Relaxed structures: Fm-3m Co2MnGe(110) on Cmc21 HfGeTe4(010)

2 cells of Co2MnGe(110) on 1 of HfGeTe4(010), with [1-10] along [100]; the film is strained by −0.7% and −2.7% in the plane and +1.9% along its normal. The learned potential PET-MAD placed the film on the substrate, for up to three pairs of terminations. DFT then relaxed up to 6 Å on each side of the interface, with the rest of the substrate held and the rest of the film rigid, and the same atoms of each slab alone.

The strained slab of Fm-3m Co2MnGe(110) alone (24 Co, 12 Ge and 12 Mn atoms), relaxed in r2SCAN+rVV10:
48
Lattice="3.9803 0 0 0 11.0356 0 0 0 24" pbc="T T F"
Ge 3.845 1.919 6.917
Mn 3.845 4.678 6.896
Ge 3.845 7.437 6.917
Mn 3.845 10.196 6.896
Co 1.855 0.588 6.956
Co 1.855 3.251 6.956
Co 1.855 6.106 6.956
Co 1.855 8.769 6.956
Ge 1.855 4.678 8.944
Ge 1.855 10.196 8.944
Co 3.846 0.536 8.966
Mn 1.855 1.919 8.973
Co 3.846 3.303 8.966
Co 3.846 6.053 8.966
Mn 1.855 7.437 8.973
Co 3.846 8.821 8.966
Co 1.855 0.541 10.995
Ge 3.845 1.92 10.985
Co 1.855 3.298 10.995
Mn 3.845 4.678 10.991
Co 1.855 6.059 10.995
Ge 3.845 7.437 10.985
Co 1.855 8.816 10.995
Mn 3.845 10.196 10.991
Co 3.845 0.54 13.021
Mn 1.855 1.92 13.021
Co 3.845 3.299 13.021
Ge 1.855 4.679 13.021
Co 3.845 6.058 13.021
Mn 1.855 7.438 13.021
Co 3.845 8.817 13.021
Ge 1.855 10.196 13.021
Co 1.855 0.54 15.062
Ge 3.845 1.92 15.062
Co 1.855 3.299 15.062
Mn 3.845 4.679 15.062
Co 1.855 6.058 15.062
Ge 3.845 7.438 15.062
Co 1.855 8.817 15.062
Mn 3.845 10.196 15.062
Co 3.845 0.54 17.104
Mn 1.855 1.92 17.104
Co 3.845 3.299 17.104
Ge 1.855 4.679 17.104
Co 3.845 6.058 17.104
Mn 1.855 7.438 17.104
Co 3.845 8.817 17.104
Ge 1.855 10.196 17.104
